Relaxed structures from a DFT study of Ir(Me-amd)(CO)2 adsorbed on Si-terminated IrSi(011) (axes b < a < c)

They can include metastable forms and reference structures, such as a clean host or a free molecule. Learned potentials proposed many of the starting structures, and made any amorphous part.

A slab (C6H9Ir49N2O2Si48), relaxed in rev-vdW-DF2 with the first 48 atoms held:
116
Lattice="13.176 0 0 -5.5698 11.9409 0 0 0 25" pbc="T T F"
Si 6.923 2.416 6
Si -0.296 2.818 6
Si 2.237 5.401 6
Si 8.194 5.803 6
Si -2.449 8.386 6
Si 3.507 8.788 6
Si 6.04 11.371 6
Si -1.179 11.774 6
Ir 0.398 0.6 6.788
Ir 4.62 2.107 6.788
Ir 8.888 3.585 6.788
Ir -0.066 5.092 6.788
Ir 4.201 6.571 6.788
Ir 8.423 8.078 6.788
Ir -0.485 9.556 6.788
Ir 3.737 11.063 6.788
Ir 6.696 0.194 7.05
Ir 10.963 1.672 7.05
Ir 2.009 3.179 7.05
Ir 6.277 4.657 7.05
Ir -2.677 6.164 7.05
Ir 1.59 7.643 7.05
Ir 5.812 9.15 7.05
Ir -3.096 10.628 7.05
Si 2.703 0.961 7.837
Si 8.66 1.364 7.837
Si 11.193 3.947 7.837
Si 3.973 4.349 7.837
Si 6.506 6.932 7.837
Si -0.713 7.334 7.837
Si 1.82 9.917 7.837
Si 7.777 10.319 7.837
Si 12.434 0.724 8.916
Si 5.215 1.126 8.916
Si 7.747 3.709 8.916
Si 0.528 4.111 8.916
Si 3.061 6.694 8.916
Si 9.018 7.096 8.916
Si -1.625 9.68 8.916
Si 4.331 10.082 8.916
Ir 10.131 0.415 9.704
Ir 1.222 1.894 9.704
Ir 5.444 3.401 9.704
Ir 9.712 4.879 9.704
Ir 0.758 6.386 9.704
Ir 5.025 7.864 9.704
Ir -3.929 9.371 9.704
Ir 0.339 10.849 9.704
Ir 3.323 0.002 9.915
Ir 7.513 1.492 9.913
Ir 11.789 2.965 9.927
Ir 7.116 5.962 9.913
Ir -1.851 7.472 9.904
Ir 2.426 8.953 9.922
Ir 2.838 4.486 9.955
Ir 6.668 10.494 9.972
Si 9.478 2.661 10.71
Si -1.173 5.251 10.738
Si 4.829 5.638 10.735
Si 7.317 8.241 10.734
Si 0.13 8.627 10.739
Si -4.503 11.611 10.723
Si 3.501 2.279 10.775
Si 2.597 11.236 10.764
Si 0.133 2.156 11.777
Si 6.118 2.468 11.893
Si 8.61 5.084 11.911
Si 1.441 5.47 11.899
Si 3.887 8.1 11.887
Si -3.256 8.46 11.88
Si -0.785 11.103 11.896
Si 5.167 11.42 11.85
Ir -2.531 6.237 12.545
Ir 11.013 1.822 12.602
Ir 6.292 4.802 12.571
Ir 1.586 7.811 12.597
Ir 5.942 9.211 12.576
Ir -3.116 10.803 12.605
Ir 6.82 0.273 12.656
Ir 2.082 3.25 12.721
Ir 7.411 11.804 12.722
Ir 4.164 1.345 12.827
Ir 8.385 2.829 12.771
Ir -0.522 4.308 12.83
Ir 3.682 5.842 12.784
Ir 7.993 7.29 12.787
Ir -1.026 8.846 12.785
Ir 3.294 10.302 12.813
Si 4.398 3.617 13.435
Si -0.31 6.609 13.398
Si 5.656 7.005 13.402
Si 8.189 9.582 13.426
Si 0.943 9.998 13.431
Si 1.853 1.002 13.479
Si 9.043 0.628 13.573
Si 10.325 4.042 13.575
C 11.139 1.315 14.503
Ir -0.174 1.957 14.636
O 10.2 0.746 15.138
H 8.289 3.69 15.445
N 10.346 4.046 15.398
N -0.527 3.798 15.719
H 1.544 4.087 15.667
C 9.037 4.228 16.047
C 0.445 1.07 16.136
C -1.688 4.315 16.089
H 8.728 5.286 16.09
C 0.702 4.323 16.328
H 0.667 5.416 16.448
H -1.367 6.282 16.841
O 0.794 0.508 17.088
H 9.041 3.795 17.057
C -1.731 5.308 17.218
H 0.88 3.855 17.311
H 10.426 5.464 17.582
H -1.091 5.013 18.058

A slab (C6H9Ir49N2O2Si48), relaxed in rev-vdW-DF2 with the first 48 atoms held:
116
Lattice="13.176 0 0 -5.5698 11.9409 0 0 0 25" pbc="T T F"
Si 6.923 2.416 6
Si -0.296 2.818 6
Si 2.237 5.401 6
Si 8.194 5.803 6
Si -2.449 8.386 6
Si 3.507 8.788 6
Si 6.04 11.371 6
Si -1.179 11.774 6
Ir 0.398 0.6 6.788
Ir 4.62 2.107 6.788
Ir 8.888 3.585 6.788
Ir -0.066 5.092 6.788
Ir 4.201 6.571 6.788
Ir 8.423 8.078 6.788
Ir -0.485 9.556 6.788
Ir 3.737 11.063 6.788
Ir 6.696 0.194 7.05
Ir 10.963 1.672 7.05
Ir 2.009 3.179 7.05
Ir 6.277 4.657 7.05
Ir -2.677 6.164 7.05
Ir 1.59 7.643 7.05
Ir 5.812 9.15 7.05
Ir -3.096 10.628 7.05
Si 2.703 0.961 7.837
Si 8.66 1.364 7.837
Si 11.193 3.947 7.837
Si 3.973 4.349 7.837
Si 6.506 6.932 7.837
Si -0.713 7.334 7.837
Si 1.82 9.917 7.837
Si 7.777 10.319 7.837
Si 12.434 0.724 8.916
Si 5.215 1.126 8.916
Si 7.747 3.709 8.916
Si 0.528 4.111 8.916
Si 3.061 6.694 8.916
Si 9.018 7.096 8.916
Si -1.625 9.68 8.916
Si 4.331 10.082 8.916
Ir 10.131 0.415 9.704
Ir 1.222 1.894 9.704
Ir 5.444 3.401 9.704
Ir 9.712 4.879 9.704
Ir 0.758 6.386 9.704
Ir 5.025 7.864 9.704
Ir -3.929 9.371 9.704
Ir 0.339 10.849 9.704
Ir 7.522 1.5 9.908
Ir -1.364 2.989 9.911
Ir 2.837 4.487 9.915
Ir 7.115 5.96 9.909
Ir -1.857 7.46 9.913
Ir 2.416 8.941 9.893
Ir 6.641 10.454 9.913
Ir -2.259 11.929 9.905
Si 3.505 2.267 10.733
Si 9.513 2.649 10.699
Si 4.821 5.635 10.727
Si 7.331 8.234 10.737
Si 2.634 11.211 10.727
Si -4.547 11.605 10.73
Si -1.175 5.259 10.766
Si 0.079 8.641 10.792
Si 0.106 2.128 11.874
Si 6.101 2.468 11.862
Si 8.62 5.093 11.885
Si 1.424 5.479 11.896
Si 3.929 8.094 11.863
Si -3.17 8.446 11.877
Si -0.781 11.052 11.889
Si 5.268 11.418 11.871
Ir 10.968 1.818 12.52
Ir 1.626 7.825 12.528
Ir 6.844 0.248 12.555
Ir 2.147 3.268 12.591
Ir 6.295 4.814 12.562
Ir -2.513 6.224 12.595
Ir 5.978 9.211 12.589
Ir -3.082 10.799 12.576
Ir 8.336 2.821 12.726
Ir 4.188 1.329 12.792
Ir -0.499 4.312 12.842
Ir 3.683 5.848 12.784
Ir 8.021 7.294 12.788
Ir 3.342 10.281 12.793
Ir 7.492 11.82 12.787
Ir -0.976 8.841 12.982
Si 9.108 0.622 13.396
Si 1.849 1.056 13.411
Si 4.409 3.615 13.405
Si 5.674 6.998 13.402
Si 8.226 9.576 13.38
Si 1.047 9.992 13.4
Si 10.27 3.901 13.493
Si -0.215 6.627 13.549
Ir -1.933 5.159 15.108
H -2.099 10.688 15.114
N -1.28 8.768 15.211
H 1.371 5.303 15.43
N -0.162 6.732 15.385
C -1.954 9.895 15.857
C 9.772 5.908 16.003
C 1.027 6.148 16.043
C -0.755 7.851 15.973
H 1.837 6.893 16.097
H -2.951 9.596 16.225
C -1.343 3.829 16.312
O 8.841 6.324 16.553
H -1.369 10.299 16.698
O -1.052 2.972 17.033
H 0.795 5.771 17.047
C -0.794 7.916 17.476
H -1.761 8.303 17.82
H -0.645 6.925 17.918
H -0.009 8.587 17.861

A slab (C6H9Ir49N2O2Si48), relaxed in rev-vdW-DF2 with the first 48 atoms held:
116
Lattice="13.176 0 0 -5.5698 11.9409 0 0 0 25" pbc="T T F"
Si 6.923 2.416 6
Si -0.296 2.818 6
Si 2.237 5.401 6
Si 8.194 5.803 6
Si -2.449 8.386 6
Si 3.507 8.788 6
Si 6.04 11.371 6
Si -1.179 11.774 6
Ir 0.398 0.6 6.788
Ir 4.62 2.107 6.788
Ir 8.888 3.585 6.788
Ir -0.066 5.092 6.788
Ir 4.201 6.571 6.788
Ir 8.423 8.078 6.788
Ir -0.485 9.556 6.788
Ir 3.737 11.063 6.788
Ir 6.696 0.194 7.05
Ir 10.963 1.672 7.05
Ir 2.009 3.179 7.05
Ir 6.277 4.657 7.05
Ir -2.677 6.164 7.05
Ir 1.59 7.643 7.05
Ir 5.812 9.15 7.05
Ir -3.096 10.628 7.05
Si 2.703 0.961 7.837
Si 8.66 1.364 7.837
Si 11.193 3.947 7.837
Si 3.973 4.349 7.837
Si 6.506 6.932 7.837
Si -0.713 7.334 7.837
Si 1.82 9.917 7.837
Si 7.777 10.319 7.837
Si 12.434 0.724 8.916
Si 5.215 1.126 8.916
Si 7.747 3.709 8.916
Si 0.528 4.111 8.916
Si 3.061 6.694 8.916
Si 9.018 7.096 8.916
Si -1.625 9.68 8.916
Si 4.331 10.082 8.916
Ir 10.131 0.415 9.704
Ir 1.222 1.894 9.704
Ir 5.444 3.401 9.704
Ir 9.712 4.879 9.704
Ir 0.758 6.386 9.704
Ir 5.025 7.864 9.704
Ir -3.929 9.371 9.704
Ir 0.339 10.849 9.704
Ir 7.524 1.509 9.92
Ir 7.116 5.959 9.902
Ir -1.844 7.478 9.916
Ir 2.43 8.957 9.934
Ir 6.64 10.457 9.917
Ir -2.259 11.933 9.906
Ir -1.354 3.021 9.959
Ir 2.825 4.456 9.963
Si 9.508 2.655 10.736
Si 4.82 5.635 10.734
Si 7.317 8.238 10.739
Si 0.139 8.63 10.75
Si 2.622 11.241 10.746
Si -4.549 11.603 10.719
Si 3.526 2.255 10.759
Si -1.186 5.29 10.756
Si 1.475 5.47 11.797
Si 0.141 2.106 11.865
Si 6.118 2.517 11.915
Si 8.617 5.113 11.881
Si 3.921 8.108 11.885
Si -3.224 8.427 11.88
Si -0.758 11.104 11.882
Si 5.256 11.445 11.881
Ir -3.064 10.76 12.547
Ir 6.84 0.294 12.608
Ir 10.991 1.843 12.576
Ir 6.294 4.843 12.556
Ir -2.498 6.228 12.63
Ir 1.625 7.786 12.604
Ir 5.97 9.23 12.596
Ir 4.198 1.368 12.826
Ir 8.374 2.876 12.797
Ir -0.456 4.279 12.803
Ir 3.693 5.84 12.815
Ir 8.013 7.295 12.793
Ir -0.989 8.849 12.803
Ir 3.315 10.302 12.796
Ir 7.505 11.812 12.788
Ir 2.117 3.276 12.851
Si 9.108 0.643 13.411
Si 1.906 0.944 13.389
Si 10.358 4.022 13.446
Si 5.681 7.012 13.399
Si 8.233 9.569 13.408
Si 0.986 10.003 13.418
Si -0.307 6.652 13.462
Si 4.444 3.654 13.63
Ir 1.447 5.396 14.614
C 1.575 3.384 14.805
N 4.481 3.759 15.449
H 5.13 1.774 15.475
H 2.831 7.808 15.536
O 1.403 2.603 15.694
N 3.299 5.777 15.688
C 5.196 2.662 16.122
C 4.21 4.91 16.12
C 0.436 5.704 16.14
H 6.265 2.884 16.271
C 3.303 7.131 16.259
H 4.322 7.497 16.448
H 5.921 5.84 17.003
H 4.721 2.417 17.082
O -0.183 5.858 17.108
H 2.725 7.164 17.199
C 5.044 5.251 17.326
H 5.424 4.35 17.816
H 4.486 5.841 18.061

A slab (C6H9Ir49N2O2Si48), relaxed in rev-vdW-DF2 with the first 48 atoms held:
116
Lattice="13.176 0 0 -5.5698 11.9409 0 0 0 25" pbc="T T F"
Si 6.923 2.416 6
Si -0.296 2.818 6
Si 2.237 5.401 6
Si 8.194 5.803 6
Si -2.449 8.386 6
Si 3.507 8.788 6
Si 6.04 11.371 6
Si -1.179 11.774 6
Ir 0.398 0.6 6.788
Ir 4.62 2.107 6.788
Ir 8.888 3.585 6.788
Ir -0.066 5.092 6.788
Ir 4.201 6.571 6.788
Ir 8.423 8.078 6.788
Ir -0.485 9.556 6.788
Ir 3.737 11.063 6.788
Ir 6.696 0.194 7.05
Ir 10.963 1.672 7.05
Ir 2.009 3.179 7.05
Ir 6.277 4.657 7.05
Ir -2.677 6.164 7.05
Ir 1.59 7.643 7.05
Ir 5.812 9.15 7.05
Ir -3.096 10.628 7.05
Si 2.703 0.961 7.837
Si 8.66 1.364 7.837
Si 11.193 3.947 7.837
Si 3.973 4.349 7.837
Si 6.506 6.932 7.837
Si -0.713 7.334 7.837
Si 1.82 9.917 7.837
Si 7.777 10.319 7.837
Si 12.434 0.724 8.916
Si 5.215 1.126 8.916
Si 7.747 3.709 8.916
Si 0.528 4.111 8.916
Si 3.061 6.694 8.916
Si 9.018 7.096 8.916
Si -1.625 9.68 8.916
Si 4.331 10.082 8.916
Ir 10.131 0.415 9.704
Ir 1.222 1.894 9.704
Ir 5.444 3.401 9.704
Ir 9.712 4.879 9.704
Ir 0.758 6.386 9.704
Ir 5.025 7.864 9.704
Ir -3.929 9.371 9.704
Ir 0.339 10.849 9.704
Ir 3.321 0.017 9.937
Ir -1.353 2.985 9.895
Ir 2.832 4.482 9.912
Ir 7.112 5.967 9.938
Ir -1.852 7.465 9.919
Ir 2.426 8.948 9.91
Ir 6.637 10.459 9.918
Ir 7.532 1.515 9.962
Si 9.566 2.651 10.65
Si 4.8 5.647 10.728
Si 7.307 8.252 10.739
Si 0.134 8.617 10.727
Si -4.554 11.61 10.726
Si 3.469 2.28 10.773
Si -1.181 5.254 10.76
Si 2.619 11.222 10.76
Si 6.023 2.383 11.78
Si 8.605 5.077 11.842
Si 0.084 2.106 11.887
Si 1.427 5.429 11.89
Si 3.898 8.082 11.889
Si -3.248 8.418 11.882
Si -0.781 11.043 11.889
Si 5.205 11.429 11.917
Ir 10.911 1.84 12.525
Ir 6.274 4.732 12.509
Ir 2.141 3.222 12.635
Ir -2.563 6.186 12.615
Ir 1.592 7.772 12.562
Ir 5.948 9.202 12.595
Ir -3.1 10.772 12.568
Ir 6.803 0.22 12.662
Ir 8.247 2.733 12.666
Ir -0.514 4.284 12.815
Ir 3.674 5.814 12.791
Ir 7.981 7.262 12.774
Ir -1.02 8.792 12.776
Ir 3.3 10.272 12.786
Ir 7.458 11.797 12.773
Ir 4.197 1.287 12.851
Si 1.824 1.01 13.441
Si -0.297 6.565 13.412
Si 5.653 6.965 13.391
Si 8.201 9.552 13.401
Si 0.96 9.945 13.425
Si 4.351 3.622 13.502
Si 10.351 3.964 13.515
Si 9.082 0.617 13.598
C 8.222 3.369 14.523
Ir 6.348 2.746 14.666
O 9.199 3.946 15.086
N 9.06 0.682 15.417
H 11.12 1.018 15.443
H 4.696 0.607 15.725
N 6.76 0.944 15.796
C 7.922 0.408 16.121
C 10.374 0.491 16.056
C 5.671 3.632 16.144
H 5.105 11.372 16.11
C 5.539 0.396 16.395
H 0.024 11.247 16.525
H 2.091 10.352 16.819
H 10.382 0.935 17.061
O 5.327 4.243 17.068
C 2.414 11.327 17.227
H 5.334 0.871 17.37
H 3.434 11.198 17.598
H 1.757 11.579 18.067
